Relaxed structures from a DFT study of SiOC(CH3)(CHC(CH3)(O)) adsorbed on Co/Si-terminated CoSi(100)

They can include metastable forms and reference structures, such as a clean host or a free molecule. Learned potentials proposed many of the starting structures, and made any amorphous part.

A slab (C5Co48H7O2Si49), relaxed in rev-vdW-DF2 with the first 48 atoms held:
111
Lattice="12.4992 0 0 -3.1248 9.3744 0 0 0 25" pbc="T T F"
Co 0 2.219 6
Co 6.25 2.219 6
Co 3.125 5.344 6
Co 9.374 5.344 6
Co 0 8.469 6
Co 6.25 8.469 6
Si 0.983 0 6.055
Si 7.232 0 6.055
Si 4.107 3.125 6.055
Si 10.357 3.125 6.055
Si 0.983 6.25 6.055
Si 7.232 6.25 6.055
Si 4.687 0.58 6.874
Si 10.937 0.58 6.874
Co 2.468 1.562 6.929
Co 8.718 1.562 6.929
Si 1.562 3.704 6.874
Si 7.812 3.704 6.874
Co -0.657 4.687 6.929
Co 5.593 4.687 6.929
Si -1.562 6.829 6.874
Si 4.687 6.829 6.874
Co 2.468 7.812 6.929
Co 8.718 7.812 6.929
Co 4.687 2.468 8.21
Co 10.937 2.468 8.21
Co 1.562 5.593 8.21
Co 7.812 5.593 8.21
Co -1.562 8.718 8.21
Co 4.687 8.718 8.21
Si 0.58 1.562 8.264
Si 6.829 1.562 8.264
Si 3.704 4.687 8.264
Si 9.954 4.687 8.264
Si 0.58 7.812 8.264
Si 6.829 7.812 8.264
Co 5.344 0 9.139
Co 11.594 0 9.139
Si 3.125 0.983 9.084
Si 9.374 0.983 9.084
Co 2.219 3.125 9.139
Co 8.469 3.125 9.139
Si 0 4.107 9.084
Si 6.25 4.107 9.084
Co -0.906 6.25 9.139
Co 5.344 6.25 9.139
Si 3.125 7.232 9.084
Si 9.374 7.232 9.084
Co 0.007 2.212 10.424
Co 6.263 2.235 10.402
Co 9.396 5.34 10.423
Co 3.139 5.353 10.421
Co 0.01 8.468 10.427
Co 6.258 8.455 10.422
Si 4.104 3.141 10.47
Si 10.358 3.115 10.498
Si 0.983 6.262 10.502
Si 7.238 6.254 10.489
Si -2.142 9.372 10.507
Si 4.107 9.354 10.492
Si 4.685 0.574 11.297
Si 10.931 0.558 11.31
Co 2.478 1.536 11.321
Co 8.724 1.512 11.335
Si 1.564 3.691 11.299
Si 7.847 3.71 11.293
Co -0.64 4.659 11.312
Co 5.613 4.689 11.329
Si -1.549 6.824 11.306
Si 4.7 6.784 11.336
Co 2.474 7.809 11.348
Co 8.74 7.786 11.306
Co 4.703 2.508 12.555
Co 10.973 2.475 12.614
Co 1.615 5.613 12.599
Co 7.87 5.618 12.603
Co 4.702 8.62 12.623
Co -1.491 8.743 12.634
Si 6.808 1.662 12.677
Si 3.738 4.691 12.8
Si 6.842 7.757 12.844
Si 0.605 1.542 12.874
Si 9.986 4.661 12.856
Si 0.645 7.833 12.932
Co 2.215 3.082 13.408
Co 8.448 3.071 13.412
Co -0.9 6.201 13.396
Co 8.442 9.306 13.41
Co 5.43 0.028 13.46
Si 9.446 0.941 13.536
Si 3.252 0.976 13.501
Si 6.361 4.04 13.468
Si 0.1 4.067 13.461
Si 9.478 7.196 13.458
Co 5.37 6.087 13.631
Si 3.096 7.194 13.617
Si 7.362 0.138 14.711
O 3.148 6.748 15.277
H 3.002 4.06 15.406
C 4.226 5.854 15.371
C 5.524 6.374 15.739
H 7.724 8.639 15.743
C 3.805 4.548 15.995
H 6.267 5.633 16.044
O 5.02 8.712 16.033
H 4.642 3.842 16.092
C 5.866 7.689 16.076
C 7.228 8.041 16.548
H 7.849 7.161 16.749
H 3.383 4.762 16.991
H 7.173 8.693 17.432

A slab (C5Co48H7O2Si49), relaxed in rev-vdW-DF2 with the first 48 atoms held:
111
Lattice="12.4992 0 0 -3.1248 9.3744 0 0 0 25" pbc="T T F"
Co 0 2.219 6
Co 6.25 2.219 6
Co 3.125 5.344 6
Co 9.374 5.344 6
Co 0 8.469 6
Co 6.25 8.469 6
Si 0.983 0 6.055
Si 7.232 0 6.055
Si 4.107 3.125 6.055
Si 10.357 3.125 6.055
Si 0.983 6.25 6.055
Si 7.232 6.25 6.055
Si 4.687 0.58 6.874
Si 10.937 0.58 6.874
Co 2.468 1.562 6.929
Co 8.718 1.562 6.929
Si 1.562 3.704 6.874
Si 7.812 3.704 6.874
Co -0.657 4.687 6.929
Co 5.593 4.687 6.929
Si -1.562 6.829 6.874
Si 4.687 6.829 6.874
Co 2.468 7.812 6.929
Co 8.718 7.812 6.929
Co 4.687 2.468 8.21
Co 10.937 2.468 8.21
Co 1.562 5.593 8.21
Co 7.812 5.593 8.21
Co -1.562 8.718 8.21
Co 4.687 8.718 8.21
Si 0.58 1.562 8.264
Si 6.829 1.562 8.264
Si 3.704 4.687 8.264
Si 9.954 4.687 8.264
Si 0.58 7.812 8.264
Si 6.829 7.812 8.264
Co 5.344 0 9.139
Co 11.594 0 9.139
Si 3.125 0.983 9.084
Si 9.374 0.983 9.084
Co 2.219 3.125 9.139
Co 8.469 3.125 9.139
Si 0 4.107 9.084
Si 6.25 4.107 9.084
Co -0.906 6.25 9.139
Co 5.344 6.25 9.139
Si 3.125 7.232 9.084
Si 9.374 7.232 9.084
Co 0.012 2.217 10.431
Co 6.259 2.218 10.422
Co 3.141 5.335 10.419
Co 9.394 5.351 10.419
Co 0.003 8.465 10.434
Co 6.268 8.47 10.432
Si 7.236 0.002 10.488
Si 4.105 3.125 10.496
Si 10.361 3.134 10.492
Si 0.99 6.24 10.489
Si 7.234 6.256 10.485
Si -2.148 9.367 10.505
Si 4.699 0.571 11.292
Si 10.943 0.579 11.327
Co 2.478 1.514 11.326
Co 8.728 1.548 11.299
Si 1.569 3.681 11.31
Si 7.82 3.695 11.298
Co -0.649 4.679 11.336
Co 5.61 4.663 11.31
Si -1.535 6.823 11.296
Si 4.693 6.814 11.302
Co 2.501 7.78 11.294
Co 8.728 7.823 11.326
Co 4.73 2.485 12.607
Co 10.975 2.486 12.607
Co 1.627 5.589 12.598
Co 7.838 5.604 12.593
Co 4.735 8.747 12.604
Co -1.542 8.665 12.698
Si 0.585 1.527 12.828
Si 0.665 7.777 12.805
Si 6.849 7.834 12.817
Si 6.86 1.559 12.852
Si 3.741 4.661 12.874
Si 10.014 4.665 12.902
Co 2.208 3.037 13.416
Co 8.453 3.093 13.414
Co 5.342 6.207 13.402
Si 9.341 7.069 13.411
Co 2.225 9.318 13.387
Si 3.238 0.91 13.454
Si 9.421 0.989 13.464
Si 0.096 4.074 13.501
Si 6.332 4.072 13.47
Co -0.833 6.202 13.47
Si 3.23 7.197 13.476
Co 8.4 9.364 13.632
Si -1.372 7.75 14.907
O 9.362 7.313 15.273
C 8.354 8.387 15.381
H 6.693 7.007 15.54
H 1.764 2.396 15.627
C 12.021 0.293 15.793
O -1.284 9.036 16.033
C 0.841 0.568 16.135
H 11.297 1.058 16.079
C 7.144 7.851 16.093
H 6.382 8.636 16.198
C 1.302 1.912 16.536
H 0.479 2.559 16.863
H 7.429 7.487 17.095
H 2.092 1.859 17.297

A slab (C5Co48H7O2Si49), relaxed in rev-vdW-DF2 with the first 48 atoms held:
111
Lattice="12.4992 0 0 -3.1248 9.3744 0 0 0 25" pbc="T T F"
Co 0 2.219 6
Co 6.25 2.219 6
Co 3.125 5.344 6
Co 9.374 5.344 6
Co 0 8.469 6
Co 6.25 8.469 6
Si 0.983 0 6.055
Si 7.232 0 6.055
Si 4.107 3.125 6.055
Si 10.357 3.125 6.055
Si 0.983 6.25 6.055
Si 7.232 6.25 6.055
Si 4.687 0.58 6.874
Si 10.937 0.58 6.874
Co 2.468 1.562 6.929
Co 8.718 1.562 6.929
Si 1.562 3.704 6.874
Si 7.812 3.704 6.874
Co -0.657 4.687 6.929
Co 5.593 4.687 6.929
Si -1.562 6.829 6.874
Si 4.687 6.829 6.874
Co 2.468 7.812 6.929
Co 8.718 7.812 6.929
Co 4.687 2.468 8.21
Co 10.937 2.468 8.21
Co 1.562 5.593 8.21
Co 7.812 5.593 8.21
Co -1.562 8.718 8.21
Co 4.687 8.718 8.21
Si 0.58 1.562 8.264
Si 6.829 1.562 8.264
Si 3.704 4.687 8.264
Si 9.954 4.687 8.264
Si 0.58 7.812 8.264
Si 6.829 7.812 8.264
Co 5.344 0 9.139
Co 11.594 0 9.139
Si 3.125 0.983 9.084
Si 9.374 0.983 9.084
Co 2.219 3.125 9.139
Co 8.469 3.125 9.139
Si 0 4.107 9.084
Si 6.25 4.107 9.084
Co -0.906 6.25 9.139
Co 5.344 6.25 9.139
Si 3.125 7.232 9.084
Si 9.374 7.232 9.084
Co 0.005 2.213 10.426
Co 6.262 2.236 10.419
Co 3.126 5.345 10.413
Co 9.398 5.346 10.422
Co 0.012 8.471 10.427
Co 6.26 8.468 10.41
Si 4.107 3.136 10.477
Si 10.352 3.113 10.51
Si 7.232 6.25 10.496
Si 0.98 6.257 10.504
Si -2.144 9.373 10.503
Si 4.105 9.365 10.486
Si 10.926 0.549 11.323
Si 4.693 0.592 11.289
Co 2.482 1.536 11.316
Si 1.561 3.692 11.3
Si 7.844 3.705 11.292
Co -0.637 4.662 11.312
Co 5.625 4.652 11.325
Si -1.548 6.827 11.306
Si 4.7 6.766 11.309
Co 2.465 7.81 11.331
Co 8.738 7.782 11.311
Co 8.725 1.492 11.371
Co 4.706 2.523 12.582
Co 10.983 2.466 12.616
Co 1.613 5.612 12.618
Co 7.868 5.606 12.597
Co 4.7 8.611 12.565
Co -1.493 8.75 12.627
Si 6.814 1.724 12.757
Si 3.725 4.678 12.778
Si 0.604 1.54 12.856
Si 10.005 4.692 12.872
Si 0.653 7.839 12.891
Si 6.841 7.76 12.87
Co 5.453 0.045 13.415
Co 2.206 3.075 13.404
Co 8.522 3.086 13.356
Co -0.887 6.219 13.4
Co 8.453 9.301 13.415
Si 3.255 0.972 13.483
Si 0.093 4.07 13.467
Co 5.389 6.084 13.475
Si 9.482 7.193 13.463
Si 9.456 0.927 13.632
Si 3.126 7.172 13.59
Si 6.451 4.066 13.712
Si 7.428 -0.001 14.687
O 6.195 4.189 15.404
H 3.833 4.882 15.355
C 4.44 5.797 15.368
C 5.82 5.556 15.502
C 3.586 7.016 15.55
H 7.822 6.256 15.846
O 4.337 8.194 15.891
H 1.82 5.962 16.23
C 6.813 6.385 16.259
H 6.537 7.446 16.261
C 2.423 6.84 16.506
H 1.776 7.729 16.474
H 6.83 6.025 17.303
H 2.793 6.707 17.537

A slab (C5Co48H7O2Si49), relaxed in rev-vdW-DF2 with the first 48 atoms held:
111
Lattice="12.4992 0 0 -3.1248 9.3744 0 0 0 25" pbc="T T F"
Co 0 2.219 6
Co 6.25 2.219 6
Co 3.125 5.344 6
Co 9.374 5.344 6
Co 0 8.469 6
Co 6.25 8.469 6
Si 0.983 0 6.055
Si 7.232 0 6.055
Si 4.107 3.125 6.055
Si 10.357 3.125 6.055
Si 0.983 6.25 6.055
Si 7.232 6.25 6.055
Si 4.687 0.58 6.874
Si 10.937 0.58 6.874
Co 2.468 1.562 6.929
Co 8.718 1.562 6.929
Si 1.562 3.704 6.874
Si 7.812 3.704 6.874
Co -0.657 4.687 6.929
Co 5.593 4.687 6.929
Si -1.562 6.829 6.874
Si 4.687 6.829 6.874
Co 2.468 7.812 6.929
Co 8.718 7.812 6.929
Co 4.687 2.468 8.21
Co 10.937 2.468 8.21
Co 1.562 5.593 8.21
Co 7.812 5.593 8.21
Co -1.562 8.718 8.21
Co 4.687 8.718 8.21
Si 0.58 1.562 8.264
Si 6.829 1.562 8.264
Si 3.704 4.687 8.264
Si 9.954 4.687 8.264
Si 0.58 7.812 8.264
Si 6.829 7.812 8.264
Co 5.344 0 9.139
Co 11.594 0 9.139
Si 3.125 0.983 9.084
Si 9.374 0.983 9.084
Co 2.219 3.125 9.139
Co 8.469 3.125 9.139
Si 0 4.107 9.084
Si 6.25 4.107 9.084
Co -0.906 6.25 9.139
Co 5.344 6.25 9.139
Si 3.125 7.232 9.084
Si 9.374 7.232 9.084
Co 0.011 2.212 10.413
Co 6.278 2.223 10.408
Co 9.378 5.323 10.43
Co 3.118 5.363 10.405
Co 0.012 8.471 10.418
Co 6.286 8.484 10.415
Si 7.249 0.021 10.477
Si 4.108 3.133 10.454
Si 10.352 3.112 10.526
Si 7.231 6.24 10.491
Si 0.971 6.266 10.497
Si -2.138 9.368 10.508
Si 4.696 0.551 11.31
Si 10.978 0.57 11.285
Co 2.475 1.552 11.329
Si 1.561 3.693 11.303
Co -0.647 4.635 11.333
Co 5.58 4.675 11.312
Si -1.549 6.792 11.304
Si 4.692 6.847 11.279
Co 2.454 7.834 11.348
Co 8.743 7.757 11.306
Co 8.75 1.561 11.406
Si 7.803 3.691 11.353
Co 4.73 2.445 12.531
Co 4.744 8.73 12.543
Co 1.56 5.616 12.598
Co 7.824 5.598 12.615
Co -1.483 8.7 12.613
Si 6.84 1.559 12.746
Co 11.008 2.453 12.656
Si 3.672 4.797 12.695
Si 0.662 1.561 12.916
Si 9.94 4.604 12.888
Si 0.651 7.793 12.948
Si 6.861 7.795 12.858
Co 8.557 9.288 13.34
Co -0.918 6.161 13.406
Co 5.276 6.259 13.399
Si 9.483 7.137 13.447
Si 9.599 0.834 13.538
Si 3.204 0.913 13.46
Co 2.339 3.082 13.461
Si 0.123 4.045 13.507
Si 6.195 4.142 13.536
Si 3.193 7.242 13.489
Co 5.412 0.025 13.609
Co 8.266 3.084 13.634
Si 4.236 3.161 14.71
O 8.976 0.851 15.112
C 7.803 1.645 15.079
C 6.647 0.672 15.282
H 8.538 3.716 15.34
H 3.941 9.073 15.55
C 5.339 0.878 15.747
O 4.857 2.153 15.926
C 7.991 2.877 15.918
H 7.055 3.311 16.287
H 0.432 9.246 16.445
H 1.903 8.232 16.464
C 1.516 9.246 16.626
H 8.698 2.666 16.736
H 4.804 0.157 17.68

A slab (C5Co48H7O2Si49), relaxed in rev-vdW-DF2 with the first 48 atoms held:
111
Lattice="12.4992 0 0 -3.1248 9.3744 0 0 0 25" pbc="T T F"
Co 0 2.219 6
Co 6.25 2.219 6
Co 3.125 5.344 6
Co 9.374 5.344 6
Co 0 8.469 6
Co 6.25 8.469 6
Si 0.983 0 6.055
Si 7.232 0 6.055
Si 4.107 3.125 6.055
Si 10.357 3.125 6.055
Si 0.983 6.25 6.055
Si 7.232 6.25 6.055
Si 4.687 0.58 6.874
Si 10.937 0.58 6.874
Co 2.468 1.562 6.929
Co 8.718 1.562 6.929
Si 1.562 3.704 6.874
Si 7.812 3.704 6.874
Co -0.657 4.687 6.929
Co 5.593 4.687 6.929
Si -1.562 6.829 6.874
Si 4.687 6.829 6.874
Co 2.468 7.812 6.929
Co 8.718 7.812 6.929
Co 4.687 2.468 8.21
Co 10.937 2.468 8.21
Co 1.562 5.593 8.21
Co 7.812 5.593 8.21
Co -1.562 8.718 8.21
Co 4.687 8.718 8.21
Si 0.58 1.562 8.264
Si 6.829 1.562 8.264
Si 3.704 4.687 8.264
Si 9.954 4.687 8.264
Si 0.58 7.812 8.264
Si 6.829 7.812 8.264
Co 5.344 0 9.139
Co 11.594 0 9.139
Si 3.125 0.983 9.084
Si 9.374 0.983 9.084
Co 2.219 3.125 9.139
Co 8.469 3.125 9.139
Si 0 4.107 9.084
Si 6.25 4.107 9.084
Co -0.906 6.25 9.139
Co 5.344 6.25 9.139
Si 3.125 7.232 9.084
Si 9.374 7.232 9.084
Co 0.033 2.218 10.42
Co 6.262 2.219 10.424
Co 3.136 5.336 10.414
Co 9.394 5.345 10.399
Co 0.002 8.448 10.435
Co 6.249 8.493 10.412
Si 7.224 0.021 10.499
Si 4.109 3.119 10.507
Si 10.375 3.127 10.472
Si 0.98 6.241 10.508
Si 7.23 6.266 10.455
Si -2.144 9.355 10.505
Si 4.697 0.551 11.306
Si 10.952 0.595 11.294
Co 2.491 1.509 11.315
Si 1.6 3.692 11.283
Si 7.816 3.68 11.301
Co 5.595 4.68 11.326
Si -1.57 6.807 11.34
Si 4.685 6.822 11.303
Co 2.473 7.77 11.331
Co 8.716 7.789 11.332
Co 8.718 1.592 11.358
Co -0.627 4.673 11.353
Co 7.853 5.572 12.533
Co 4.752 2.458 12.621
Co 10.998 2.503 12.578
Co 1.607 5.594 12.632
Co -1.551 8.685 12.643
Co 4.689 8.746 12.599
Si 9.948 4.696 12.676
Si 6.799 7.914 12.715
Si 0.623 1.517 12.885
Si 6.902 1.55 12.946
Si 3.764 4.691 12.915
Si 0.569 7.761 12.872
Co 11.536 0 13.407
Co 2.262 3.058 13.362
Si 6.319 4.032 13.441
Co 2.205 9.3 13.41
Si 3.219 0.907 13.466
Si 9.447 0.986 13.498
Si 0.167 3.93 13.481
Co 5.451 6.203 13.462
Si 3.245 7.176 13.497
Co 8.56 3.158 13.607
Co -1.079 6.151 13.638
Si 9.327 7.231 13.599
Si 7.345 6.21 14.734
O -0.432 4.732 14.956
C 9.804 3.858 15.232
C 10.739 5.054 15.247
H 10.357 2.942 15.465
C 8.458 3.869 15.675
O 7.832 5.082 15.905
H 8.43 1.835 16.422
H 6.834 2.634 16.396
H -1.037 6.697 16.443
C -1.8 5.908 16.499
C 7.908 2.788 16.572
H 9.714 6.364 16.64
H -1.582 5.274 17.378
H 8.035 3.106 17.623
